Relaxed structures from a DFT study of atomic H adsorbed on α-cristobalite SiO2(101) with 4.9 OCH3 per nm²

They can include metastable forms and reference structures, such as a clean host or a free molecule. Learned potentials proposed many of the starting structures, and made any amorphous part.

A slab (C8H33O64Si32, net moment 1 μB), relaxed in r2SCAN+rVV10 with the first 40 atoms held:
137
Lattice="12.8567 0 0 -2.0524 12.6918 0 0 0 27" pbc="T T F"
H 7.08 2.814 5
H 3.353 5.987 5
H -0.375 9.16 5
H 8.755 12.333 5
H 1.73 0.184 5.474
H 10.859 3.357 5.474
H 7.132 6.53 5.474
H 3.405 9.703 5.474
O 5.86 1.102 6.332
O 2.133 4.275 6.332
O 11.262 7.448 6.332
O 7.535 10.621 6.332
Si 6.589 2.542 6.355
Si 2.862 5.715 6.355
Si -0.866 8.888 6.355
Si 8.264 12.061 6.355
Si 2.254 0.294 6.843
O 9.267 0.518 6.773
Si 11.383 3.467 6.843
O 5.539 3.691 6.773
Si 7.656 6.64 6.843
O 1.812 6.864 6.773
Si 3.929 9.813 6.843
O 10.941 10.037 6.773
O 0 2.816 6.898
O 9.129 5.989 6.898
O 5.402 9.162 6.898
O 1.675 12.335 6.898
Si 5.232 0.017 7.345
O 2.383 1.84 7.29
Si 1.505 3.19 7.345
O 11.512 5.013 7.29
Si 10.634 6.363 7.345
O 7.785 8.186 7.29
Si 6.907 9.536 7.345
O 4.058 11.358 7.29
O 7.806 2.577 7.414
O 4.078 5.75 7.414
O 0.351 8.923 7.414
O 9.48 12.096 7.414
Si 9.103 1.717 7.845
Si 1.648 8.065 7.845
Si 10.777 11.237 7.842
O 10.407 2.672 7.867
Si 5.378 4.894 7.851
O 6.681 5.848 7.863
O 2.953 9.019 7.866
O -0.775 12.191 7.866
O 5.261 0.641 8.839
O 1.526 3.822 8.832
O 10.658 6.996 8.832
O 6.973 10.167 8.826
O 8.898 1.109 9.326
O 1.429 7.478 9.33
O 10.566 10.633 9.321
O 5.195 4.328 9.351
Si 4.699 0.372 10.328
O 0.168 2.137 10.295
Si 0.944 3.556 10.313
O 9.323 5.314 10.314
Si 10.089 6.739 10.32
O 5.628 8.454 10.28
Si 6.38 9.881 10.293
O 1.885 11.638 10.314
O 5.321 11.05 10.646
O -0.078 4.73 10.728
O 9.066 7.916 10.73
Si 9.496 1.273 10.818
O 3.671 1.537 10.752
Si 2.043 7.628 10.817
Si -1.687 10.8 10.808
O 10.964 0.61 10.922
Si 5.77 4.49 10.858
O 3.515 6.979 10.875
O -0.223 10.124 10.9
O 7.241 3.835 10.971
O 9.627 2.829 11.221
O -1.533 12.359 11.204
Si 12.483 1.01 11.314
Si 8.773 4.198 11.342
O 5.881 6.036 11.314
Si 5.01 7.396 11.343
O 2.175 9.182 11.252
Si 1.287 10.53 11.318
O 5.91 0.379 11.404
O 2.153 3.572 11.382
O 11.301 6.775 11.387
O 7.555 9.935 11.4
O 8.501 0.499 11.836
Si 3.463 2.742 11.817
O 4.769 3.692 11.84
Si -0.259 5.919 11.817
O 1.062 6.857 11.84
Si 8.87 9.097 11.826
O 10.177 10.059 11.842
Si 5.171 12.2 11.766
O -0.26 1.609 12.816
O 8.951 4.794 12.835
O 5.034 8.005 12.843
O 1.346 11.166 12.81
H 4.992 8.959 12.969
O 5.019 11.421 13.183
O 3.18 2.21 13.319
O -0.533 5.374 13.312
O 8.611 8.553 13.319
H 0.671 3.729 13.734
H 9.809 6.901 13.723
H 4.342 0.552 13.769
H 10.136 3.422 13.848
H 1.034 0.382 13.876
H -0.124 10.17 13.897
C 0.033 0.812 13.958
C 9.216 3.995 13.983
C 0.939 10.425 13.954
H 12.157 0.008 14.079
C 4.177 1.576 14.114
H 5.119 2.133 14.079
C 0.465 4.734 14.107
H 1.393 5.313 14.111
H 6.67 5.741 14.12
C 9.598 7.898 14.112
H 10.527 8.475 14.138
H 1.522 9.505 14.054
H 8.382 3.316 14.186
H 4.954 5.069 14.409
H 6.172 12.605 14.447
C 5.262 12 14.459
C 5.983 5.164 14.721
H -0.005 1.462 14.833
H 9.335 4.668 14.832
H 1.105 11.048 14.833
H 4.418 12.625 14.766
H 3.818 1.558 15.144
H 0.081 4.671 15.126
H 9.201 7.816 15.124
H 5.383 11.191 15.178
H 6.308 4.718 15.649

A slab (C8H33O64Si32, net moment 1 μB), relaxed in r2SCAN+rVV10 with the first 40 atoms held:
137
Lattice="12.8567 0 0 -2.0524 12.6918 0 0 0 27" pbc="T T F"
H 7.08 2.814 5
H 3.353 5.987 5
H -0.375 9.16 5
H 8.755 12.333 5
H 1.73 0.184 5.474
H 10.859 3.357 5.474
H 7.132 6.53 5.474
H 3.405 9.703 5.474
O 5.86 1.102 6.332
O 2.133 4.275 6.332
O 11.262 7.448 6.332
O 7.535 10.621 6.332
Si 6.589 2.542 6.355
Si 2.862 5.715 6.355
Si -0.866 8.888 6.355
Si 8.264 12.061 6.355
Si 2.254 0.294 6.843
O 9.267 0.518 6.773
Si 11.383 3.467 6.843
O 5.539 3.691 6.773
Si 7.656 6.64 6.843
O 1.812 6.864 6.773
Si 3.929 9.813 6.843
O 10.941 10.037 6.773
O 0 2.816 6.898
O 9.129 5.989 6.898
O 5.402 9.162 6.898
O 1.675 12.335 6.898
Si 5.232 0.017 7.345
O 2.383 1.84 7.29
Si 1.505 3.19 7.345
O 11.512 5.013 7.29
Si 10.634 6.363 7.345
O 7.785 8.186 7.29
Si 6.907 9.536 7.345
O 4.058 11.358 7.29
O 7.806 2.577 7.414
O 4.078 5.75 7.414
O 0.351 8.923 7.414
O 9.48 12.096 7.414
Si 9.104 1.718 7.844
Si 5.377 4.891 7.844
Si 1.65 8.064 7.844
Si 10.779 11.237 7.844
O 10.407 2.674 7.865
O 6.679 5.848 7.865
O 2.952 9.02 7.865
O -0.775 12.193 7.865
O 5.26 0.653 8.83
O 1.533 3.825 8.832
O 10.66 7.002 8.829
O 6.935 10.173 8.831
O 8.911 1.115 9.327
O 5.184 4.288 9.327
O 1.455 7.461 9.327
O 10.585 10.634 9.327
Si 4.691 0.405 10.319
O 0.189 2.159 10.321
Si 0.964 3.577 10.321
O 9.321 5.333 10.32
Si 10.092 6.753 10.318
O 5.592 8.506 10.319
Si 6.366 9.925 10.319
O 1.865 11.678 10.319
O 3.671 1.585 10.724
O -0.056 4.757 10.729
O 9.07 7.931 10.725
O 5.345 11.105 10.725
Si 9.519 1.291 10.814
Si 5.793 4.465 10.814
Si 2.065 7.636 10.814
Si -1.663 10.809 10.814
O 10.984 0.622 10.918
O 7.258 3.797 10.918
O 3.53 6.969 10.917
O -0.197 10.141 10.917
O 9.668 2.853 11.201
O 5.94 6.027 11.201
O 2.213 9.198 11.201
O -1.515 12.371 11.203
Si 12.501 1.02 11.324
Si 8.776 4.194 11.323
Si 5.047 7.367 11.322
Si 1.32 10.539 11.322
O 5.903 0.444 11.386
O 2.174 3.612 11.392
O 11.307 6.795 11.381
O 7.577 9.963 11.387
O 8.521 0.549 11.844
Si 3.483 2.77 11.814
O 4.794 3.723 11.843
Si -0.248 5.947 11.813
O 1.068 6.893 11.845
Si 8.882 9.117 11.814
O 10.196 10.066 11.844
Si 5.155 12.29 11.814
O -0.248 1.605 12.831
O 8.885 4.779 12.83
O 5.154 7.953 12.829
O 1.427 11.125 12.829
O 3.218 2.216 13.31
O -0.536 5.405 13.307
O 8.606 8.569 13.308
O 4.878 11.742 13.308
H 4.391 0.542 13.701
H 0.618 3.721 13.716
H 9.785 6.904 13.719
H 6.054 10.076 13.723
H 0.991 0.298 13.867
H 10.126 3.462 13.851
H 6.386 6.64 13.864
H 2.661 9.808 13.858
C 0.026 0.799 13.972
C 9.169 3.976 13.97
C 5.424 7.146 13.97
C 1.702 10.32 13.97
H 12.099 0.05 14.123
C 4.221 1.551 14.079
H 5.162 2.107 14.058
H 8.379 3.238 14.138
C 0.439 4.728 14.099
H 1.385 5.278 14.113
H 4.637 6.401 14.121
C 9.598 7.91 14.096
H 10.536 8.474 14.095
H 0.912 9.58 14.129
C 5.869 11.084 14.097
H 6.808 11.645 14.093
H 0.06 1.458 14.841
H 9.226 4.638 14.834
H 5.461 7.804 14.839
H 1.75 10.98 14.836
H 3.862 1.498 15.108
H 0.051 4.665 15.116
H 9.22 7.852 15.117
H 5.492 11.03 15.118
H 2.03 2.904 15.697

A slab (C8H33O64Si32, net moment 1 μB), relaxed in r2SCAN+rVV10 with the first 40 atoms held:
137
Lattice="12.8567 0 0 -2.0524 12.6918 0 0 0 27" pbc="T T F"
H 7.08 2.814 5
H 3.353 5.987 5
H -0.375 9.16 5
H 8.755 12.333 5
H 1.73 0.184 5.474
H 10.859 3.357 5.474
H 7.132 6.53 5.474
H 3.405 9.703 5.474
O 5.86 1.102 6.332
O 2.133 4.275 6.332
O 11.262 7.448 6.332
O 7.535 10.621 6.332
Si 6.589 2.542 6.355
Si 2.862 5.715 6.355
Si -0.866 8.888 6.355
Si 8.264 12.061 6.355
Si 2.254 0.294 6.843
O 9.267 0.518 6.773
Si 11.383 3.467 6.843
O 5.539 3.691 6.773
Si 7.656 6.64 6.843
O 1.812 6.864 6.773
Si 3.929 9.813 6.843
O 10.941 10.037 6.773
O 0 2.816 6.898
O 9.129 5.989 6.898
O 5.402 9.162 6.898
O 1.675 12.335 6.898
Si 5.232 0.017 7.345
O 2.383 1.84 7.29
Si 1.505 3.19 7.345
O 11.512 5.013 7.29
Si 10.634 6.363 7.345
O 7.785 8.186 7.29
Si 6.907 9.536 7.345
O 4.058 11.358 7.29
O 7.806 2.577 7.414
O 4.078 5.75 7.414
O 0.351 8.923 7.414
O 9.48 12.096 7.414
Si 9.104 1.718 7.843
Si 5.378 4.892 7.846
Si 1.648 8.064 7.843
Si 10.779 11.237 7.845
O 10.406 2.674 7.866
O 6.68 5.848 7.865
O 2.952 9.019 7.865
O -0.776 12.194 7.865
O 5.26 0.652 8.831
O 1.533 3.825 8.831
O 10.666 7.001 8.829
O 6.935 10.17 8.833
O 8.906 1.105 9.321
O 5.197 4.299 9.336
O 1.438 7.462 9.323
O 10.586 10.636 9.329
Si 4.693 0.401 10.32
O 0.194 2.152 10.315
Si 0.964 3.573 10.32
O 9.325 5.328 10.312
Si 10.098 6.748 10.317
O 5.6 8.491 10.316
Si 6.366 9.913 10.321
O 1.864 11.675 10.319
O 3.675 1.582 10.728
O -0.059 4.749 10.73
O 9.075 7.926 10.722
O 5.345 11.092 10.732
Si 9.521 1.279 10.805
Si 5.795 4.474 10.828
Si 2.06 7.633 10.804
Si -1.662 10.807 10.817
O 10.987 0.613 10.906
O 7.263 3.812 10.948
O 3.526 6.967 10.875
O -0.197 10.139 10.921
O 9.672 2.843 11.183
O 5.933 6.033 11.236
O 2.212 9.194 11.195
O -1.514 12.368 11.21
Si 12.5 1.016 11.319
Si 8.792 4.189 11.321
Si 5.026 7.37 11.328
Si 1.322 10.535 11.323
O 5.907 0.436 11.385
O 2.176 3.61 11.388
O 11.308 6.785 11.386
O 7.576 9.95 11.392
O 8.526 0.54 11.839
Si 3.483 2.768 11.816
O 4.795 3.72 11.848
Si -0.244 5.94 11.815
O 1.071 6.887 11.839
Si 8.885 9.108 11.814
O 10.196 10.062 11.845
Si 5.158 12.283 11.816
O -0.262 1.61 12.824
O 8.949 4.765 12.829
O 5.052 7.97 12.836
O 1.435 11.118 12.83
O 3.21 2.222 13.312
O -0.519 5.396 13.311
O 8.615 8.548 13.306
O 4.885 11.746 13.314
H 5.473 7.415 13.51
H 4.373 0.546 13.723
H 0.662 3.733 13.726
H 9.834 6.913 13.727
H 10.21 3.411 13.776
H 2.665 9.781 13.841
H 6.05 10.087 13.775
H 0.965 0.305 13.877
C 0 0.807 13.971
C 9.279 3.953 13.953
H 7.179 5.969 14.031
C 1.718 10.309 13.968
H 12.07 0.06 14.115
C 4.204 1.558 14.093
H 5.15 2.107 14.074
C 0.474 4.741 14.1
H 1.411 5.306 14.096
C 9.621 7.918 14.098
H 10.545 8.502 14.094
H 0.917 9.583 14.141
C 5.88 11.109 14.114
H 6.823 11.663 14.08
H 8.476 3.243 14.171
H 5.543 5.114 14.313
C 6.298 5.817 14.638
H 0.025 1.468 14.837
H 9.41 4.615 14.81
H 1.79 10.97 14.832
H 3.84 1.515 15.119
H 0.097 4.685 15.121
H 9.245 7.857 15.12
H 5.514 11.093 15.141
H 6.223 6.265 15.619

A slab (C8H33O64Si32, net moment 1 μB), relaxed in r2SCAN+rVV10 with the first 40 atoms held:
137
Lattice="12.8567 0 0 -2.0524 12.6918 0 0 0 27" pbc="T T F"
H 7.08 2.814 5
H 3.353 5.987 5
H -0.375 9.16 5
H 8.755 12.333 5
H 1.73 0.184 5.474
H 10.859 3.357 5.474
H 7.132 6.53 5.474
H 3.405 9.703 5.474
O 5.86 1.102 6.332
O 2.133 4.275 6.332
O 11.262 7.448 6.332
O 7.535 10.621 6.332
Si 6.589 2.542 6.355
Si 2.862 5.715 6.355
Si -0.866 8.888 6.355
Si 8.264 12.061 6.355
Si 2.254 0.294 6.843
O 9.267 0.518 6.773
Si 11.383 3.467 6.843
O 5.539 3.691 6.773
Si 7.656 6.64 6.843
O 1.812 6.864 6.773
Si 3.929 9.813 6.843
O 10.941 10.037 6.773
O 0 2.816 6.898
O 9.129 5.989 6.898
O 5.402 9.162 6.898
O 1.675 12.335 6.898
Si 5.232 0.017 7.345
O 2.383 1.84 7.29
Si 1.505 3.19 7.345
O 11.512 5.013 7.29
Si 10.634 6.363 7.345
O 7.785 8.186 7.29
Si 6.907 9.536 7.345
O 4.058 11.358 7.29
O 7.806 2.577 7.414
O 4.078 5.75 7.414
O 0.351 8.923 7.414
O 9.48 12.096 7.414
Si 9.104 1.718 7.844
Si 5.378 4.892 7.849
Si 1.648 8.064 7.845
Si 10.778 11.237 7.843
O 10.407 2.673 7.866
O 6.68 5.849 7.863
O 2.952 9.02 7.865
O -0.774 12.191 7.866
O 5.264 0.657 8.83
O 1.535 3.826 8.83
O 10.661 7 8.831
O 6.935 10.166 8.831
O 8.912 1.106 9.327
O 5.197 4.305 9.34
O 1.44 7.469 9.328
O 10.575 10.633 9.325
Si 4.703 0.396 10.318
O 0.197 2.142 10.301
Si 0.966 3.564 10.317
O 9.333 5.325 10.32
Si 10.106 6.744 10.324
Si 6.401 9.907 10.326
O 1.927 11.645 10.32
O 5.667 8.476 10.391
O 3.659 1.544 10.739
O -0.06 4.736 10.73
O 9.087 7.922 10.744
O 5.355 11.072 10.733
Si 9.533 1.283 10.81
Si 5.791 4.468 10.838
Si 2.072 7.62 10.808
Si -1.645 10.801 10.8
O 10.996 0.612 10.912
O 7.264 3.81 10.938
O 3.542 6.962 10.853
O -0.179 10.131 10.866
O 9.668 2.841 11.198
O 2.215 9.177 11.227
O -1.5 12.36 11.195
Si 12.515 1.009 11.314
Si 8.787 4.192 11.33
O 5.913 6.016 11.274
Si 1.328 10.523 11.308
O 5.929 0.45 11.377
O 2.177 3.591 11.384
O 11.323 6.781 11.385
Si 5.023 7.361 11.378
O 7.631 9.999 11.371
O 8.541 0.524 11.844
Si 3.478 2.745 11.819
O 4.799 3.675 11.834
Si -0.235 5.926 11.818
O 1.088 6.862 11.839
Si 8.913 9.121 11.818
O 10.242 10.048 11.849
Si 5.174 12.285 11.779
O -0.231 1.599 12.818
O 8.932 4.769 12.834
O 1.386 11.139 12.806
O 4.954 7.871 12.908
H 5.243 8.762 13.159
O 3.202 2.205 13.316
O -0.511 5.385 13.313
O 8.592 8.611 13.314
O 4.872 11.697 13.282
H 0.685 3.735 13.737
H 9.697 6.889 13.698
H 6.677 10.67 13.661
H 1.032 0.309 13.844
H 4.361 0.544 13.784
H 10.187 3.473 13.861
C 5.63 10.775 13.926
C 0.065 0.804 13.962
C 9.214 3.958 13.971
H 1.853 9.505 14.007
H 0.129 9.956 13.971
C 1.153 10.343 13.963
H 12.144 0.054 14.131
C 4.202 1.573 14.114
H 5.147 2.12 14.064
H 8.439 3.2 14.115
C 0.486 4.741 14.108
H 1.417 5.315 14.108
H 6.656 5.485 14.092
C 9.519 7.88 14.117
H 10.47 8.415 14.196
H 4.992 4.92 14.322
H 0.11 1.471 14.823
H 9.233 4.611 14.844
C 5.899 5.237 14.834
H 1.298 10.977 14.838
H 5.266 10.501 14.907
H 3.849 1.575 15.146
H 0.104 4.683 15.128
H 9.082 7.779 15.11
H 5.683 6.119 15.432
H 6.256 4.433 15.477

A slab (C8H33O64Si32, net moment 1 μB), relaxed in r2SCAN+rVV10 with the first 40 atoms held:
137
Lattice="12.8567 0 0 -2.0524 12.6918 0 0 0 27" pbc="T T F"
H 7.08 2.814 5
H 3.353 5.987 5
H -0.375 9.16 5
H 8.755 12.333 5
H 1.73 0.184 5.474
H 10.859 3.357 5.474
H 7.132 6.53 5.474
H 3.405 9.703 5.474
O 5.86 1.102 6.332
O 2.133 4.275 6.332
O 11.262 7.448 6.332
O 7.535 10.621 6.332
Si 6.589 2.542 6.355
Si 2.862 5.715 6.355
Si -0.866 8.888 6.355
Si 8.264 12.061 6.355
Si 2.254 0.294 6.843
O 9.267 0.518 6.773
Si 11.383 3.467 6.843
O 5.539 3.691 6.773
Si 7.656 6.64 6.843
O 1.812 6.864 6.773
Si 3.929 9.813 6.843
O 10.941 10.037 6.773
O 0 2.816 6.898
O 9.129 5.989 6.898
O 5.402 9.162 6.898
O 1.675 12.335 6.898
Si 5.232 0.017 7.345
O 2.383 1.84 7.29
Si 1.505 3.19 7.345
O 11.512 5.013 7.29
Si 10.634 6.363 7.345
O 7.785 8.186 7.29
Si 6.907 9.536 7.345
O 4.058 11.358 7.29
O 7.806 2.577 7.414
O 4.078 5.75 7.414
O 0.351 8.923 7.414
O 9.48 12.096 7.414
Si 9.104 1.718 7.844
Si 5.376 4.891 7.843
Si 1.651 8.065 7.845
Si 10.779 11.237 7.843
O 10.407 2.675 7.865
O 6.679 5.847 7.865
O 2.952 9.021 7.865
O -0.775 12.193 7.865
O 5.26 0.655 8.83
O 1.532 3.827 8.83
O 10.661 7 8.83
O 6.931 10.168 8.832
O 8.911 1.116 9.329
O 5.179 4.282 9.323
O 1.465 7.466 9.331
O 10.582 10.634 9.326
Si 4.689 0.407 10.317
O 0.186 2.159 10.316
Si 0.96 3.578 10.318
O 9.31 5.333 10.312
Si 10.086 6.751 10.317
O 5.586 8.508 10.332
Si 6.362 9.925 10.322
O 1.865 11.678 10.313
O 3.666 1.585 10.723
O -0.062 4.757 10.723
O 9.068 7.933 10.723
O 5.345 11.108 10.725
Si 9.517 1.294 10.817
Si 5.789 4.459 10.809
Si 2.064 7.642 10.823
Si -1.665 10.811 10.812
O 10.982 0.625 10.924
O 7.253 3.788 10.913
O 3.529 6.977 10.942
O -0.199 10.143 10.914
O 9.665 2.856 11.203
O 5.942 6.022 11.188
O 2.207 9.203 11.217
O -1.517 12.372 11.2
Si 12.501 1.022 11.323
Si 8.768 4.195 11.317
Si 5.052 7.362 11.335
Si 1.315 10.547 11.322
O 5.899 0.446 11.386
O 2.171 3.615 11.386
O 11.295 6.784 11.388
O 7.577 9.964 11.388
O 8.518 0.553 11.846
Si 3.477 2.771 11.813
O 4.79 3.722 11.842
Si -0.255 5.941 11.812
O 1.055 6.896 11.839
Si 8.882 9.119 11.812
O 10.196 10.067 11.842
Si 5.152 12.293 11.814
O -0.241 1.609 12.829
O 8.87 4.79 12.821
O 1.416 11.151 12.822
O 5.186 7.921 12.85
O 3.202 2.222 13.307
O -0.528 5.392 13.307
O 8.608 8.57 13.307
O 4.874 11.744 13.308
H 4.402 0.573 13.725
H 0.666 3.736 13.714
H 9.787 6.906 13.722
H 6.04 10.071 13.719
H 1.004 0.292 13.846
H 6.581 6.677 13.761
H 10.082 3.478 13.882
H 2.611 9.834 13.896
C 0.048 0.807 13.969
C 9.117 3.984 13.969
C 5.605 7.125 13.956
C 1.654 10.356 13.978
H 12.114 0.071 14.142
C 4.197 1.577 14.101
H 5.127 2.154 14.107
H 8.327 3.239 14.105
C 0.464 4.738 14.096
H 1.396 5.313 14.107
H 2.586 7.3 14.081
C 9.6 7.913 14.096
H 10.537 8.476 14.094
H 0.855 9.624 14.126
C 5.862 11.08 14.095
H 6.804 11.636 14.092
H 4.876 6.337 14.168
H 0.111 1.471 14.832
H 9.137 4.643 14.837
H 5.68 7.782 14.823
H 1.687 11.025 14.839
H 3.813 1.512 15.119
H 0.081 4.669 15.115
H 9.222 7.858 15.118
H 5.485 11.025 15.116

A slab (C8H32O64Si32), relaxed in r2SCAN+rVV10 with the first 40 atoms held:
136
Lattice="12.8567 0 0 -2.0524 12.6918 0 0 0 27" pbc="T T F"
H 7.08 2.814 5
H 3.353 5.987 5
H -0.375 9.16 5
H 8.755 12.333 5
H 1.73 0.184 5.474
H 10.859 3.357 5.474
H 7.132 6.53 5.474
H 3.405 9.703 5.474
O 5.86 1.102 6.332
O 2.133 4.275 6.332
O 11.262 7.448 6.332
O 7.535 10.621 6.332
Si 6.589 2.542 6.355
Si 2.862 5.715 6.355
Si -0.866 8.888 6.355
Si 8.264 12.061 6.355
Si 2.254 0.294 6.843
O 9.267 0.518 6.773
Si 11.383 3.467 6.843
O 5.539 3.691 6.773
Si 7.656 6.64 6.843
O 1.812 6.864 6.773
Si 3.929 9.813 6.843
O 10.941 10.037 6.773
O 0 2.816 6.898
O 9.129 5.989 6.898
O 5.402 9.162 6.898
O 1.675 12.335 6.898
Si 5.232 0.017 7.345
O 2.383 1.84 7.29
Si 1.505 3.19 7.345
O 11.512 5.013 7.29
Si 10.634 6.363 7.345
O 7.785 8.186 7.29
Si 6.907 9.536 7.345
O 4.058 11.358 7.29
O 7.806 2.577 7.414
O 4.078 5.75 7.414
O 0.351 8.923 7.414
O 9.48 12.096 7.414
Si 9.104 1.718 7.843
Si 5.377 4.891 7.845
Si 1.649 8.064 7.843
Si 10.779 11.237 7.845
O 10.407 2.674 7.866
O 6.679 5.848 7.865
O 2.952 9.02 7.865
O -0.775 12.194 7.865
O 5.259 0.65 8.832
O 1.534 3.828 8.83
O 10.662 6.998 8.831
O 6.938 10.174 8.83
O 8.906 1.113 9.325
O 5.185 4.291 9.33
O 1.451 7.457 9.324
O 10.589 10.637 9.33
Si 4.689 0.405 10.321
O 0.191 2.159 10.313
Si 0.963 3.579 10.318
O 9.316 5.333 10.32
Si 10.091 6.751 10.319
O 5.587 8.507 10.308
Si 6.364 9.925 10.316
O 1.858 11.681 10.325
O 3.673 1.589 10.725
O -0.059 4.758 10.724
O 9.072 7.932 10.723
O 5.344 11.106 10.72
Si 9.517 1.29 10.81
Si 5.79 4.469 10.818
Si 2.062 7.634 10.809
Si -1.665 10.813 10.82
O 10.982 0.62 10.91
O 7.256 3.802 10.927
O 3.526 6.963 10.911
O -0.199 10.147 10.932
O 9.666 2.852 11.196
O 5.936 6.031 11.207
O 2.213 9.197 11.19
O -1.52 12.374 11.211
Si 12.496 1.025 11.317
Si 8.776 4.194 11.326
Si 5.041 7.372 11.314
Si 1.321 10.537 11.328
O 5.901 0.441 11.39
O 2.172 3.616 11.388
O 11.303 6.787 11.388
O 7.571 9.958 11.389
O 8.521 0.548 11.843
Si 3.479 2.773 11.815
O 4.79 3.727 11.846
Si -0.248 5.943 11.813
O 1.065 6.895 11.842
Si 8.879 9.115 11.815
O 10.19 10.069 11.845
Si 5.156 12.289 11.812
O -0.261 1.626 12.819
O 8.896 4.772 12.834
O 5.141 7.976 12.815
O 1.445 11.107 12.839
O 3.204 2.222 13.309
O -0.52 5.394 13.308
O 8.604 8.565 13.308
O 4.886 11.735 13.306
H 4.365 0.547 13.727
H 0.65 3.724 13.728
H 9.796 6.908 13.719
H 6.056 10.07 13.737
H 10.187 3.474 13.819
H 2.78 9.844 13.811
H 0.851 0.273 13.933
H 6.246 6.625 13.939
C -0.098 0.813 13.976
C 9.226 3.972 13.965
C 5.293 7.16 13.971
C 1.799 10.301 13.96
H 11.938 0.096 14.074
C 4.197 1.562 14.093
H 5.142 2.111 14.074
C 0.475 4.737 14.094
H 1.417 5.292 14.076
H 4.475 6.437 14.055
C 9.598 7.912 14.098
H 10.53 8.484 14.103
H 1.054 9.518 14.132
C 5.882 11.086 14.095
H 6.825 11.64 14.069
H 8.452 3.221 14.153
H -0.096 1.472 14.845
H 9.296 4.634 14.828
H 5.279 7.814 14.843
H 1.839 10.952 14.833
H 3.831 1.522 15.12
H 0.107 4.696 15.119
H 9.216 7.846 15.117
H 5.519 11.054 15.122

A slab (C8H32O64Si32), relaxed in r2SCAN+rVV10 with the first 40 atoms held:
136
Lattice="12.8567 0 0 -2.0524 12.6918 0 0 0 27" pbc="T T F"
H 7.08 2.814 5
H 3.353 5.987 5
H -0.375 9.16 5
H 8.755 12.333 5
H 1.73 0.184 5.474
H 10.859 3.357 5.474
H 7.132 6.53 5.474
H 3.405 9.703 5.474
O 5.86 1.102 6.332
O 2.133 4.275 6.332
O 11.262 7.448 6.332
O 7.535 10.621 6.332
Si 6.589 2.542 6.355
Si 2.862 5.715 6.355
Si -0.866 8.888 6.355
Si 8.264 12.061 6.355
Si 2.254 0.294 6.843
O 9.267 0.518 6.773
Si 11.383 3.467 6.843
O 5.539 3.691 6.773
Si 7.656 6.64 6.843
O 1.812 6.864 6.773
Si 3.929 9.813 6.843
O 10.941 10.037 6.773
O 0 2.816 6.898
O 9.129 5.989 6.898
O 5.402 9.162 6.898
O 1.675 12.335 6.898
Si 5.232 0.017 7.345
O 2.383 1.84 7.29
Si 1.505 3.19 7.345
O 11.512 5.013 7.29
Si 10.634 6.363 7.345
O 7.785 8.186 7.29
Si 6.907 9.536 7.345
O 4.058 11.358 7.29
O 7.806 2.577 7.414
O 4.078 5.75 7.414
O 0.351 8.923 7.414
O 9.48 12.096 7.414
Si 9.104 1.718 7.844
Si 5.377 4.891 7.844
Si 1.65 8.064 7.844
Si 10.779 11.237 7.844
O 10.407 2.674 7.865
O 6.679 5.848 7.865
O 2.952 9.02 7.865
O -0.775 12.193 7.865
O 5.259 0.653 8.831
O 1.532 3.827 8.831
O 10.661 6.999 8.831
O 6.935 10.173 8.83
O 8.909 1.114 9.327
O 5.183 4.289 9.328
O 1.454 7.461 9.327
O 10.585 10.635 9.328
Si 4.69 0.405 10.319
O 0.189 2.159 10.318
Si 0.963 3.578 10.319
O 9.318 5.332 10.319
Si 10.092 6.751 10.319
O 5.591 8.505 10.317
Si 6.365 9.924 10.319
O 1.863 11.678 10.32
O 3.67 1.585 10.725
O -0.058 4.758 10.725
O 9.072 7.931 10.725
O 5.344 11.104 10.725
Si 9.518 1.29 10.814
Si 5.791 4.465 10.815
Si 2.064 7.636 10.813
Si -1.664 10.81 10.815
O 10.984 0.622 10.917
O 7.256 3.797 10.92
O 3.529 6.968 10.916
O -0.198 10.143 10.92
O 9.666 2.852 11.201
O 5.938 6.026 11.204
O 2.212 9.198 11.2
O -1.516 12.372 11.204
Si 12.5 1.022 11.322
Si 8.774 4.194 11.323
Si 5.045 7.368 11.321
Si 1.319 10.539 11.323
O 5.902 0.443 11.387
O 2.174 3.616 11.387
O 11.304 6.789 11.387
O 7.576 9.961 11.387
O 8.521 0.548 11.844
Si 3.479 2.771 11.814
O 4.793 3.722 11.844
Si -0.247 5.944 11.814
O 1.066 6.894 11.844
Si 8.882 9.117 11.814
O 10.195 10.068 11.844
Si 5.155 12.289 11.814
O -0.25 1.611 12.827
O 8.885 4.778 12.83
O 5.151 7.958 12.826
O 1.43 11.123 12.831
O 3.203 2.222 13.308
O -0.523 5.395 13.308
O 8.606 8.568 13.308
O 4.879 11.74 13.308
H 4.38 0.556 13.721
H 0.653 3.729 13.723
H 9.783 6.903 13.722
H 6.058 10.076 13.723
H 2.684 9.816 13.849
H 0.965 0.288 13.872
H 10.132 3.469 13.854
H 6.356 6.631 13.876
C 0.006 0.803 13.971
C 9.169 3.972 13.969
C 5.4 7.15 13.972
C 1.721 10.317 13.969
H 12.068 0.065 14.118
C 4.194 1.564 14.096
H 5.133 2.125 14.093
H 8.385 3.225 14.128
C 0.469 4.738 14.096
H 1.408 5.299 14.091
H 4.601 6.416 14.117
C 9.598 7.911 14.096
H 10.536 8.473 14.093
H 0.939 9.569 14.131
C 5.871 11.084 14.097
H 6.809 11.647 14.094
H 0.044 1.461 14.839
H 9.214 4.631 14.837
H 5.437 7.809 14.839
H 1.768 10.976 14.836
H 3.817 1.508 15.118
H 0.093 4.685 15.118
H 9.221 7.855 15.118
H 5.494 11.029 15.118
